Relaxed structures from a DFT study of Ca on Si's site in SiC (P63mc)

They can include metastable forms and reference structures, such as a clean host or a free molecule. Learned potentials proposed many of the starting structures, and made any amorphous part.

A periodic cell (C80CaSi79, net moment 2 μB), relaxed in HSE06:
160
Lattice="-6.1558 10.6622 0 7.6948 -2.6655 -10.0772 -12.3116 -5.3311 0" pbc="T T T"
Si -0.085 -5.353 -10.063
Si -6.151 -5.301 -10.071
Si -3.107 -5.334 -10.073
Si 1.507 -2.595 -10.055
Si 4.661 -2.583 -10.055
Si -9.205 -0.008 -10.074
Si -6.162 -0.027 -10.074
Si 0.004 0.006 -10.071
Si -10.758 2.67 -10.075
Si 4.612 2.657 -10.075
Si 0.088 5.311 -10.056
C -6.157 -5.326 -8.183
C -3.082 -5.331 -8.185
C -7.696 -2.67 -8.184
C -4.617 -2.664 -8.188
C -1.539 -2.667 -8.188
C 1.542 -2.665 -8.182
C 4.619 -2.663 -8.181
C -9.231 -0.003 -8.187
C -6.158 -0.006 -8.184
C -3.077 0.001 -8.188
C 0.005 0 -8.185
C 3.076 -0.004 -8.191
C -10.771 2.665 -8.188
C -7.695 2.664 -8.193
C -4.618 2.664 -8.193
C -1.537 2.666 -8.189
C 1.537 2.665 -8.19
C -6.157 5.327 -8.189
C 0.003 5.329 -8.181
C -3.076 5.335 -7.972
Si -4.619 -6.221 -7.555
Si -3.082 -3.552 -7.556
Si 0.003 -3.559 -7.561
Si -6.152 -3.549 -7.551
Si -7.695 -0.891 -7.557
Si -4.615 -0.889 -7.558
Si -1.537 -0.886 -7.563
Si 4.615 -0.886 -7.552
Si -9.231 1.776 -7.558
Si -6.151 1.779 -7.566
Si -3.078 1.786 -7.565
Si -0.005 1.779 -7.557
Si 3.073 1.774 -7.562
Si -7.695 4.439 -7.558
Si 1.542 4.44 -7.551
Si 0.003 7.107 -7.552
Si 1.539 -0.888 -7.548
Si -4.6 4.444 -7.535
Si -1.554 4.446 -7.53
Si -3.075 7.092 -7.519
C -7.698 -6.218 -5.665
C -9.242 -3.56 -5.672
C -3.08 -3.551 -5.656
C -6.151 -3.549 -5.652
C -10.768 -0.889 -5.659
C -7.696 -0.889 -5.666
C -4.614 -0.888 -5.659
C -1.537 -0.888 -5.67
C 1.537 -0.888 -5.658
C -12.312 1.777 -5.658
C -9.234 1.778 -5.663
C -6.158 1.781 -5.674
C -3.077 1.789 -5.67
C -0.001 1.775 -5.662
C -10.774 4.442 -5.664
C -7.695 4.442 -5.671
C -6.146 7.102 -5.67
C -4.637 4.431 -5.636
C -1.514 4.433 -5.633
C -3.075 7.135 -5.629
Si -7.708 -2.671 -5.059
Si -1.524 -2.67 -5.062
Si -6.157 0.012 -5.063
Si -3.074 0.017 -5.064
Si -3.077 5.33 -5.058
Si -6.162 -5.335 -5.046
Si -4.615 -2.661 -5.018
Si -12.307 -0.001 -5.027
Si -9.233 0.001 -5.04
Si 0 0.001 -5.041
Si 3.075 -0.002 -5.039
Si -13.849 2.67 -5.026
Si -10.773 2.667 -5.036
Si -7.694 2.668 -5.045
Si -4.621 2.666 -5.036
Si -1.534 2.669 -5.034
Si 1.535 2.664 -5.042
Si -9.229 5.327 -5.049
Si -6.157 5.325 -5.033
Si -4.613 7.999 -5.03
C -9.237 -5.334 -3.15
C -10.781 -2.667 -3.153
C -7.722 -2.676 -3.182
C -6.16 0.026 -3.183
C -3.07 0.029 -3.182
C -7.693 2.67 -3.158
C -12.329 5.321 -3.174
C -9.217 5.325 -3.176
C -3.078 5.329 -3.154
C -7.668 7.988 -3.183
C -4.615 -2.659 -3.072
C -12.306 0.006 -3.141
C -9.234 0.002 -3.148
C 0 0 -3.148
C -13.846 2.663 -3.143
C -10.77 2.67 -3.146
C -4.617 2.663 -3.146
C -1.538 2.67 -3.146
C -6.156 5.333 -3.145
C -4.613 7.996 -3.145
Si -6.221 -1.742 -2.593
Si -3.011 -1.739 -2.594
Si -10.773 -4.442 -2.52
Si -7.696 -4.448 -2.529
Si -12.315 -1.771 -2.519
Si -9.25 -1.777 -2.526
Si -13.854 0.885 -2.518
Si -10.773 0.895 -2.514
Si -7.699 0.9 -2.528
Si -4.616 0.89 -2.534
Si -1.53 0.904 -2.524
Si -15.384 3.55 -2.518
Si -12.314 3.549 -2.509
Si -9.228 3.555 -2.516
Si -6.156 3.555 -2.522
Si -3.079 3.557 -2.522
Si -10.773 6.144 -2.52
Si -7.694 6.218 -2.527
Si -4.613 6.216 -2.52
Si -6.141 8.884 -2.523
C -6.527 -1.569 -0.763
C -2.696 -1.561 -0.763
C -10.775 5.918 -0.725
C -10.768 -4.441 -0.625
C -12.318 -1.764 -0.624
C -9.287 -1.775 -0.629
C -13.863 0.869 -0.622
C -10.776 0.89 -0.621
C -7.716 0.914 -0.63
C -4.614 0.876 -0.63
C -1.504 0.935 -0.626
C -15.378 3.549 -0.624
C -12.34 3.504 -0.619
C -9.208 3.518 -0.623
C -3.084 3.549 -0.624
C -6.153 3.551 -0.625
C -13.848 6.214 -0.633
C -7.698 6.217 -0.629
C -4.615 6.215 -0.623
C -6.104 8.889 -0.626
Ca -10.765 8.08 -0.175
Si -12.314 0.006 0
Si -9.247 0.003 0
Si -10.772 2.665 -0.002
Si -4.618 2.669 0
Si -15.387 5.324 -0.003
Si -12.309 5.282 -0.01
Si -9.239 5.291 -0.007
Si -6.154 5.328 -0.002

A periodic cell (C80CaSi79, charge +1, net moment 1 μB), relaxed in HSE06:
160
Lattice="-6.1558 10.6622 0 7.6948 -2.6655 -10.0772 -12.3116 -5.3311 0" pbc="T T T"
Si -4.604 -7.99 -10.074
Si -6.153 -5.302 -10.071
Si -3.106 -5.332 -10.072
Si -0.088 -5.345 -10.054
Si -1.552 -2.662 -10.075
Si -9.206 -0.006 -10.072
Si -6.168 -0.027 -10.072
Si -3.079 -0.012 -10.074
Si 0.011 0.006 -10.068
Si 3.079 0.008 -10.076
Si -4.673 2.593 -10.053
Si 1.55 2.665 -10.075
Si 4.614 2.659 -10.074
Si 1.514 -2.589 -10.049
Si 4.652 -2.582 -10.049
Si -1.483 2.605 -10.048
Si 0.09 5.32 -10.048
C -6.158 -5.326 -8.183
C -3.082 -5.331 -8.185
C -7.695 -2.668 -8.185
C -4.617 -2.664 -8.188
C -1.539 -2.666 -8.188
C 1.541 -2.662 -8.18
C 4.618 -2.662 -8.18
C -9.23 -0.002 -8.187
C -6.156 -0.004 -8.184
C -3.078 0 -8.187
C 0.004 0.002 -8.185
C 3.076 -0.002 -8.191
C -10.771 2.666 -8.19
C -7.695 2.665 -8.193
C -4.62 2.665 -8.185
C -1.534 2.666 -8.18
C 1.538 2.667 -8.189
C -6.158 5.328 -8.185
C 0.005 5.33 -8.178
C -3.077 5.331 -8.006
Si -4.619 -6.221 -7.559
Si -3.082 -3.552 -7.557
Si 0.002 -3.556 -7.559
Si -6.153 -3.55 -7.554
Si -7.696 -0.891 -7.556
Si -4.616 -0.892 -7.556
Si -1.536 -0.887 -7.56
Si 4.614 -0.885 -7.553
Si -9.233 1.776 -7.558
Si -6.159 1.776 -7.557
Si -3.077 1.779 -7.558
Si 3.075 1.775 -7.56
Si -7.696 4.439 -7.557
Si 0.003 7.11 -7.552
Si 1.54 -0.886 -7.547
Si 0.004 1.778 -7.547
Si 1.544 4.441 -7.548
Si -4.603 4.45 -7.532
Si -1.55 4.453 -7.528
Si -3.076 7.092 -7.53
C -7.701 -6.22 -5.667
C -9.241 -3.559 -5.671
C -6.152 -3.551 -5.652
C -3.08 -3.552 -5.655
C -10.768 -0.889 -5.658
C -7.695 -0.889 -5.665
C -4.615 -0.891 -5.654
C -1.537 -0.887 -5.668
C 1.536 -0.888 -5.658
C -12.312 1.776 -5.659
C -9.233 1.777 -5.664
C -6.157 1.78 -5.671
C -3.077 1.788 -5.669
C 0 1.775 -5.659
C -10.774 4.441 -5.667
C -7.692 4.44 -5.671
C -6.147 7.103 -5.669
C -4.634 4.432 -5.638
C -1.518 4.435 -5.636
C -3.076 7.128 -5.638
Si -6.165 -5.339 -5.06
Si -7.709 -2.67 -5.061
Si -1.524 -2.669 -5.062
Si -6.158 0.01 -5.062
Si -3.073 0.015 -5.061
Si -9.226 5.323 -5.063
Si -3.077 5.331 -5.053
Si -4.615 -2.664 -5.028
Si -12.307 -0.001 -5.029
Si -9.233 0.001 -5.041
Si 0 0.001 -5.039
Si 3.074 -0.002 -5.041
Si -13.852 2.667 -5.033
Si -10.773 2.663 -5.042
Si -7.694 2.666 -5.047
Si -4.621 2.667 -5.035
Si -1.534 2.669 -5.033
Si 1.536 2.665 -5.04
Si -6.156 5.327 -5.035
Si -4.612 7.999 -5.033
C -10.781 -2.667 -3.152
C -7.721 -2.676 -3.18
C -6.158 0.024 -3.181
C -3.072 0.027 -3.179
C -10.77 2.665 -3.15
C -7.691 2.667 -3.158
C -12.332 5.313 -3.179
C -9.213 5.317 -3.181
C -3.079 5.329 -3.153
C -7.669 7.988 -3.18
C -9.237 -5.334 -3.15
C -4.616 -2.666 -3.057
C -12.308 0.004 -3.142
C -9.234 0.001 -3.149
C 0 0 -3.148
C -13.85 2.66 -3.148
C -4.617 2.664 -3.146
C -1.539 2.67 -3.147
C -6.156 5.332 -3.145
C -4.613 7.996 -3.147
Si -6.226 -1.739 -2.591
Si -3.006 -1.736 -2.591
Si -10.773 6.138 -2.592
Si -10.774 -4.441 -2.521
Si -7.701 -4.447 -2.535
Si -12.316 -1.772 -2.52
Si -9.252 -1.776 -2.528
Si -13.855 0.883 -2.521
Si -10.774 0.889 -2.517
Si -7.7 0.898 -2.53
Si -4.615 0.893 -2.532
Si -1.53 0.904 -2.523
Si -15.386 3.55 -2.521
Si -12.318 3.538 -2.525
Si -9.227 3.544 -2.531
Si -6.154 3.555 -2.523
Si -3.078 3.557 -2.522
Si -7.689 6.219 -2.532
Si -4.612 6.218 -2.521
Si -6.139 8.886 -2.525
C -6.511 -1.571 -0.752
C -2.718 -1.568 -0.751
C -10.772 5.802 -0.753
C -10.768 -4.439 -0.625
C -12.318 -1.766 -0.624
C -9.283 -1.772 -0.63
C -13.859 0.875 -0.624
C -10.777 0.888 -0.623
C -7.718 0.915 -0.631
C -4.615 0.882 -0.629
C -1.508 0.929 -0.626
C -12.329 3.507 -0.629
C -9.221 3.521 -0.632
C -15.377 3.553 -0.625
C -6.154 3.556 -0.626
C -3.083 3.553 -0.624
C -13.845 6.222 -0.633
C -7.698 6.225 -0.629
C -4.614 6.219 -0.623
C -6.107 8.891 -0.628
Ca -10.769 7.989 -0.217
Si -12.315 0.003 0.001
Si -15.395 5.326 0

A periodic cell (C80CaSi79, charge -2), relaxed in HSE06:
160
Lattice="-6.1558 10.6622 0 7.6948 -2.6655 -10.0772 -12.3116 -5.3311 0" pbc="T T T"
Si -6.153 -5.301 -10.073
Si -3.111 -5.329 -10.076
Si -9.2 -0.001 -10.075
Si -6.161 -0.029 -10.075
Si 0.004 0.003 -10.073
C -6.158 -5.323 -8.183
C -3.086 -5.332 -8.186
C -7.697 -2.669 -8.185
C -4.617 -2.663 -8.189
C -1.538 -2.667 -8.189
C 1.541 -2.668 -8.193
C 4.619 -2.666 -8.191
C -9.226 -0.002 -8.184
C -6.158 -0.007 -8.184
C -3.076 0.003 -8.188
C 0.005 0.003 -8.183
C 3.075 -0.004 -8.192
C -10.772 2.665 -8.187
C -7.695 2.665 -8.195
C -4.618 2.666 -8.197
C -1.538 2.67 -8.192
C 1.537 2.668 -8.19
C -6.156 5.329 -8.198
C 0.003 5.333 -8.188
C -3.077 5.331 -7.887
Si -4.621 -6.222 -7.557
Si -6.153 -3.55 -7.55
Si -3.079 -3.552 -7.558
Si 0.01 -3.561 -7.567
Si -7.695 -0.891 -7.552
Si -4.613 -0.888 -7.555
Si -1.536 -0.887 -7.562
Si 1.537 -0.898 -7.559
Si 4.614 -0.896 -7.564
Si -9.232 1.777 -7.56
Si -6.149 1.781 -7.567
Si -3.077 1.79 -7.566
Si -0.008 1.781 -7.558
Si 3.071 1.772 -7.564
Si -7.689 4.445 -7.568
Si 1.536 4.447 -7.559
Si -0.005 7.105 -7.559
Si -4.609 4.447 -7.523
Si -1.545 4.449 -7.517
Si -3.077 7.098 -7.518
C -7.7 -6.218 -5.671
C -9.242 -3.559 -5.673
C -3.08 -3.552 -5.663
C -6.152 -3.549 -5.658
C -10.765 -0.888 -5.659
C -7.694 -0.891 -5.663
C -4.614 -0.89 -5.662
C -1.538 -0.888 -5.669
C 1.534 -0.888 -5.66
C -12.312 1.777 -5.656
C -9.234 1.777 -5.662
C -6.158 1.777 -5.675
C -3.078 1.789 -5.669
C -0.001 1.774 -5.66
C -10.776 4.442 -5.666
C -7.696 4.44 -5.675
C -6.146 7.102 -5.67
C -4.648 4.424 -5.624
C -1.503 4.427 -5.618
C -3.076 7.145 -5.621
Si -1.528 -2.672 -5.051
Si -3.077 0.013 -5.05
Si -9.228 5.328 -5.051
Si -3.078 5.331 -5.073
Si -6.165 -5.333 -5.048
Si -7.704 -2.673 -5.048
Si -4.614 -2.663 -5.001
Si -12.302 -0.001 -5.022
Si -9.229 -0.001 -5.034
Si -6.154 0.007 -5.049
Si -0.003 -0.001 -5.036
Si 3.073 -0.004 -5.041
Si -13.85 2.673 -5.024
Si -10.774 2.667 -5.034
Si -7.692 2.667 -5.042
Si -4.624 2.663 -5.028
Si -1.534 2.665 -5.024
Si 1.536 2.664 -5.039
Si -6.162 5.326 -5.028
Si -4.616 8.001 -5.025
C -9.24 -5.336 -3.152
C -10.781 -2.666 -3.151
C -7.718 -2.678 -3.181
C -6.155 0.019 -3.182
C -3.076 0.024 -3.182
C -7.692 2.667 -3.156
C -12.332 5.319 -3.181
C -9.215 5.323 -3.183
C -3.078 5.329 -3.158
C -7.673 7.987 -3.182
C -4.615 -2.664 -3.101
C -12.303 0.007 -3.136
C -9.231 0 -3.144
C -0.005 -0.002 -3.144
C -13.845 2.664 -3.141
C -10.768 2.67 -3.144
C -4.618 2.661 -3.142
C -1.539 2.665 -3.14
C -6.158 5.333 -3.142
C -4.617 7.997 -3.14
Si -10.777 -4.444 -2.517
Si -7.694 -4.443 -2.528
Si -12.316 -1.773 -2.514
Si -9.238 -1.781 -2.511
Si -6.211 -1.749 -2.527
Si -3.019 -1.743 -2.527
Si -13.855 0.885 -2.519
Si -10.767 0.894 -2.508
Si -7.687 0.891 -2.512
Si -4.616 0.881 -2.524
Si -1.542 0.892 -2.505
Si -15.386 3.55 -2.515
Si -12.312 3.554 -2.506
Si -9.226 3.56 -2.512
Si -6.156 3.554 -2.517
Si -3.081 3.555 -2.52
Si -10.774 6.159 -2.526
Si -7.699 6.225 -2.524
Si -4.614 6.217 -2.52
Si -6.154 8.881 -2.506
C -6.462 -1.61 -0.755
C -2.759 -1.594 -0.755
C -10.779 5.874 -0.753
C -10.772 -4.441 -0.623
C -12.325 -1.756 -0.621
C -9.306 -1.782 -0.62
C -13.865 0.867 -0.622
C -10.773 0.893 -0.618
C -7.713 0.934 -0.619
C -4.615 0.879 -0.63
C -1.505 0.955 -0.614
C -12.343 3.494 -0.616
C -9.201 3.519 -0.619
C -15.368 3.55 -0.622
C -6.152 3.557 -0.622
C -3.088 3.552 -0.622
C -13.851 6.218 -0.635
C -7.698 6.227 -0.63
C -4.613 6.218 -0.621
C -6.082 8.881 -0.615
Ca -10.764 8.004 -0.078
Si -12.307 -5.33 -0.004
Si -7.739 -2.641 -0.028
Si -12.311 0.008 -0.002
Si -9.234 0 -0.006
Si -6.198 0.01 -0.024
Si -3.027 0.024 -0.022
Si -10.767 2.669 -0.004
Si -4.621 2.653 -0.007
Si -15.381 5.333 -0.008
Si -12.309 5.281 -0.026
Si -9.243 5.292 -0.024
Si -6.163 5.337 -0.006
Si -3.086 5.319 0.001
Si -7.647 8.028 -0.021

A periodic cell (C80CaSi79, charge -1, net moment 1 μB), relaxed in HSE06:
160
Lattice="-6.1558 10.6622 0 7.6948 -2.6655 -10.0772 -12.3116 -5.3311 0" pbc="T T T"
Si -6.155 -5.304 -10.074
Si -3.11 -5.327 -10.076
Si -9.203 0.001 -10.074
Si -6.167 -0.028 -10.073
Si -3.075 -0.009 -10.076
Si 0.009 0.003 -10.071
Si -4.676 2.593 -10.068
Si -1.481 2.609 -10.062
Si 4.61 2.657 -10.076
C -6.159 -5.323 -8.183
C -3.086 -5.331 -8.186
C -7.696 -2.667 -8.185
C -4.618 -2.663 -8.188
C -1.539 -2.665 -8.189
C 1.539 -2.664 -8.191
C 4.618 -2.664 -8.19
C -9.226 -0.001 -8.185
C -6.156 -0.005 -8.184
C -3.077 0.002 -8.187
C 0.002 0.006 -8.184
C 3.074 -0.001 -8.192
C -10.772 2.666 -8.189
C -7.695 2.666 -8.194
C -4.619 2.668 -8.19
C -1.536 2.671 -8.184
C 1.538 2.67 -8.189
C -6.158 5.331 -8.195
C 0.004 5.334 -8.186
C -3.077 5.329 -7.934
Si -4.622 -6.221 -7.561
Si -6.154 -3.551 -7.552
Si -3.079 -3.552 -7.558
Si 0.009 -3.557 -7.565
Si -7.696 -0.891 -7.553
Si -4.615 -0.891 -7.552
Si -1.535 -0.888 -7.56
Si 1.538 -0.896 -7.558
Si 4.612 -0.895 -7.565
Si -9.234 1.778 -7.56
Si -6.157 1.779 -7.559
Si -3.077 1.784 -7.559
Si 3.073 1.773 -7.562
Si -7.69 4.446 -7.568
Si 1.538 4.449 -7.557
Si -0.005 7.108 -7.559
Si 0.002 1.78 -7.549
Si -4.609 4.457 -7.523
Si -1.545 4.459 -7.518
Si -3.078 7.096 -7.533
C -7.703 -6.22 -5.672
C -9.241 -3.558 -5.671
C -6.153 -3.551 -5.656
C -3.08 -3.553 -5.661
C -10.766 -0.888 -5.659
C -7.694 -0.891 -5.663
C -4.614 -0.892 -5.656
C -1.539 -0.888 -5.667
C 1.533 -0.887 -5.661
C -12.313 1.776 -5.658
C -9.233 1.776 -5.663
C -6.157 1.776 -5.672
C -3.078 1.787 -5.668
C 0 1.775 -5.657
C -10.776 4.44 -5.668
C -7.693 4.438 -5.676
C -6.148 7.103 -5.669
C -4.644 4.427 -5.628
C -1.509 4.43 -5.623
C -3.078 7.137 -5.631
Si -6.168 -5.338 -5.062
Si -1.528 -2.67 -5.05
Si -9.226 5.324 -5.064
Si -3.078 5.332 -5.065
Si -7.705 -2.671 -5.048
Si -4.615 -2.666 -5.008
Si -12.304 -0.001 -5.025
Si -9.23 -0.002 -5.035
Si -6.155 0.005 -5.047
Si -3.076 0.011 -5.047
Si -0.003 -0.002 -5.035
Si 3.072 -0.003 -5.043
Si -13.854 2.669 -5.033
Si -10.774 2.663 -5.042
Si -7.692 2.665 -5.045
Si -4.623 2.664 -5.028
Si -1.535 2.666 -5.024
Si 1.537 2.665 -5.038
Si -6.16 5.328 -5.031
Si -4.615 8 -5.029
C -9.239 -5.335 -3.152
C -10.781 -2.666 -3.151
C -7.717 -2.678 -3.178
C -6.154 0.017 -3.178
C -3.077 0.02 -3.177
C -7.69 2.664 -3.158
C -12.334 5.31 -3.185
C -9.212 5.314 -3.187
C -3.079 5.329 -3.156
C -7.675 7.988 -3.178
C -4.616 -2.67 -3.086
C -12.305 0.005 -3.138
C -9.23 -0.001 -3.145
C -0.005 -0.002 -3.144
C -13.849 2.66 -3.146
C -10.769 2.665 -3.149
C -4.618 2.661 -3.143
C -1.541 2.665 -3.141
C -6.158 5.332 -3.143
C -4.616 7.997 -3.143
Si -10.774 6.154 -2.6
Si -10.778 -4.443 -2.518
Si -7.7 -4.442 -2.533
Si -12.317 -1.774 -2.514
Si -9.242 -1.781 -2.512
Si -6.219 -1.744 -2.521
Si -3.013 -1.741 -2.519
Si -13.856 0.882 -2.521
Si -10.768 0.888 -2.512
Si -7.689 0.89 -2.513
Si -4.616 0.883 -2.521
Si -1.542 0.893 -2.505
Si -15.387 3.55 -2.518
Si -12.317 3.54 -2.524
Si -9.224 3.547 -2.529
Si -6.154 3.554 -2.519
Si -3.081 3.555 -2.519
Si -7.693 6.226 -2.529
Si -4.613 6.219 -2.521
Si -6.151 8.882 -2.509
C -10.774 5.766 -0.778
C -6.438 -1.617 -0.737
C -2.791 -1.61 -0.736
C -10.772 -4.438 -0.624
C -12.325 -1.758 -0.622
C -9.302 -1.78 -0.621
C -13.861 0.874 -0.623
C -10.775 0.891 -0.62
C -7.715 0.934 -0.621
C -4.616 0.885 -0.629
C -1.511 0.948 -0.614
C -12.332 3.5 -0.627
C -9.218 3.525 -0.63
C -15.369 3.554 -0.623
C -6.155 3.562 -0.623
C -3.087 3.555 -0.623
C -13.85 6.225 -0.635
C -7.695 6.232 -0.63
C -4.611 6.222 -0.622
C -6.087 8.884 -0.617
Ca -10.769 7.906 -0.13
Si -12.309 -5.327 -0.004
Si -7.74 -2.63 -0.018
Si -12.312 0.006 -0.001
Si -9.235 0.001 -0.004
Si -6.188 0.013 -0.016
Si -3.038 0.021 -0.015
Si -4.62 2.657 -0.006
Si -15.391 5.334 -0.005
Si -6.152 5.338 -0.002
Si -7.648 8.037 -0.012

A periodic cell (C80CaSi79, charge +1, net moment 1 μB), relaxed in HSE06:
160
Lattice="-6.1558 10.6622 0 7.6948 -2.6655 -10.0772 -12.3116 -5.3311 0" pbc="T T T"
Si -4.604 -7.988 -10.075
Si -6.153 -5.3 -10.071
Si -3.106 -5.331 -10.073
Si -0.087 -5.343 -10.054
Si -1.552 -2.66 -10.075
Si -9.206 -0.004 -10.073
Si -6.168 -0.025 -10.072
Si -3.079 -0.01 -10.074
Si 0.012 0.008 -10.068
Si -4.673 2.595 -10.054
Si 1.55 2.667 -10.075
Si 4.614 2.661 -10.075
Si 1.514 -2.587 -10.049
Si 4.652 -2.58 -10.05
Si -1.482 2.607 -10.049
Si 0.09 5.322 -10.048
C -6.157 -5.324 -8.183
C -3.081 -5.329 -8.186
C -7.695 -2.666 -8.185
C -4.617 -2.663 -8.188
C -1.539 -2.664 -8.188
C 1.541 -2.661 -8.18
C 4.618 -2.66 -8.18
C -9.23 0 -8.187
C -6.156 -0.002 -8.185
C -3.077 0.002 -8.187
C 0.004 0.004 -8.186
C 3.076 0 -8.191
C -10.771 2.667 -8.19
C -7.694 2.666 -8.193
C -4.619 2.667 -8.185
C -1.534 2.668 -8.18
C 1.539 2.669 -8.189
C -6.158 5.33 -8.185
C 0.005 5.332 -8.178
C -3.076 5.333 -8.006
Si -4.619 -6.219 -7.559
Si -3.082 -3.55 -7.558
Si 0.002 -3.554 -7.559
Si -6.153 -3.548 -7.554
Si -7.695 -0.889 -7.557
Si -4.616 -0.89 -7.556
Si -1.536 -0.885 -7.561
Si 4.614 -0.883 -7.553
Si -9.233 1.778 -7.558
Si -6.158 1.778 -7.557
Si -3.077 1.781 -7.559
Si 3.076 1.777 -7.561
Si -7.696 4.441 -7.558
Si 0.003 7.111 -7.552
Si 1.54 -0.884 -7.547
Si 0.004 1.779 -7.547
Si 1.545 4.443 -7.548
Si -4.602 4.452 -7.533
Si -1.55 4.454 -7.528
Si -3.076 7.094 -7.53
C -7.701 -6.218 -5.667
C -9.241 -3.557 -5.671
C -3.079 -3.55 -5.656
C -6.152 -3.549 -5.652
C -10.768 -0.887 -5.658
C -7.695 -0.888 -5.666
C -4.614 -0.889 -5.654
C -1.537 -0.886 -5.669
C 1.537 -0.886 -5.658
C -12.312 1.778 -5.66
C -9.233 1.779 -5.665
C -6.156 1.782 -5.671
C -3.077 1.79 -5.669
C 0 1.777 -5.659
C -10.774 4.442 -5.668
C -7.692 4.442 -5.671
C -6.146 7.105 -5.67
C -4.634 4.434 -5.638
C -1.518 4.436 -5.636
C -3.076 7.13 -5.638
Si -6.165 -5.338 -5.061
Si -7.708 -2.668 -5.061
Si -1.524 -2.667 -5.062
Si -6.158 0.012 -5.062
Si -3.072 0.017 -5.062
Si -9.226 5.324 -5.063
Si -3.076 5.333 -5.053
Si -4.615 -2.663 -5.028
Si -12.307 0 -5.029
Si -9.233 0.002 -5.041
Si 0.001 0.003 -5.04
Si 3.074 0 -5.041
Si -13.852 2.669 -5.034
Si -10.773 2.665 -5.042
Si -7.694 2.667 -5.047
Si -4.62 2.669 -5.035
Si -1.534 2.671 -5.033
Si 1.536 2.667 -5.041
Si -6.156 5.329 -5.035
Si -4.612 8 -5.033
C -9.237 -5.332 -3.15
C -10.781 -2.665 -3.153
C -7.721 -2.674 -3.18
C -6.158 0.026 -3.181
C -3.072 0.029 -3.18
C -10.77 2.667 -3.15
C -7.691 2.669 -3.159
C -12.332 5.315 -3.18
C -9.212 5.319 -3.182
C -3.078 5.331 -3.154
C -7.668 7.99 -3.18
C -4.616 -2.664 -3.058
C -12.307 0.006 -3.143
C -9.233 0.003 -3.15
C 0 0.002 -3.148
C -13.85 2.662 -3.148
C -4.617 2.665 -3.146
C -1.539 2.671 -3.147
C -6.156 5.334 -3.146
C -4.612 7.997 -3.147
Si -6.225 -1.737 -2.592
Si -3.006 -1.734 -2.591
Si -10.773 6.14 -2.593
Si -10.773 -4.439 -2.521
Si -7.7 -4.445 -2.535
Si -12.315 -1.77 -2.52
Si -9.252 -1.775 -2.528
Si -13.854 0.885 -2.521
Si -10.773 0.891 -2.517
Si -7.7 0.9 -2.53
Si -4.615 0.894 -2.532
Si -1.53 0.905 -2.524
Si -12.317 3.539 -2.526
Si -9.227 3.546 -2.531
Si -15.385 3.551 -2.521
Si -6.154 3.557 -2.523
Si -3.078 3.559 -2.522
Si -7.689 6.221 -2.532
Si -4.611 6.22 -2.522
Si -6.138 8.888 -2.525
C -6.51 -1.57 -0.752
C -2.717 -1.566 -0.751
C -10.772 5.804 -0.753
C -10.768 -4.437 -0.626
C -12.318 -1.764 -0.625
C -9.282 -1.77 -0.631
C -13.859 0.877 -0.624
C -10.777 0.89 -0.623
C -7.718 0.917 -0.631
C -4.615 0.884 -0.63
C -1.508 0.931 -0.626
C -12.329 3.509 -0.629
C -9.221 3.523 -0.632
C -15.377 3.555 -0.625
C -6.154 3.558 -0.626
C -3.082 3.555 -0.625
C -13.844 6.223 -0.633
C -7.698 6.227 -0.63
C -4.614 6.221 -0.624
C -6.106 8.893 -0.628
Ca -10.768 7.991 -0.217
Si -12.315 0.005 0
Si -4.616 2.676 0.001
Si -15.395 5.327 -0.001
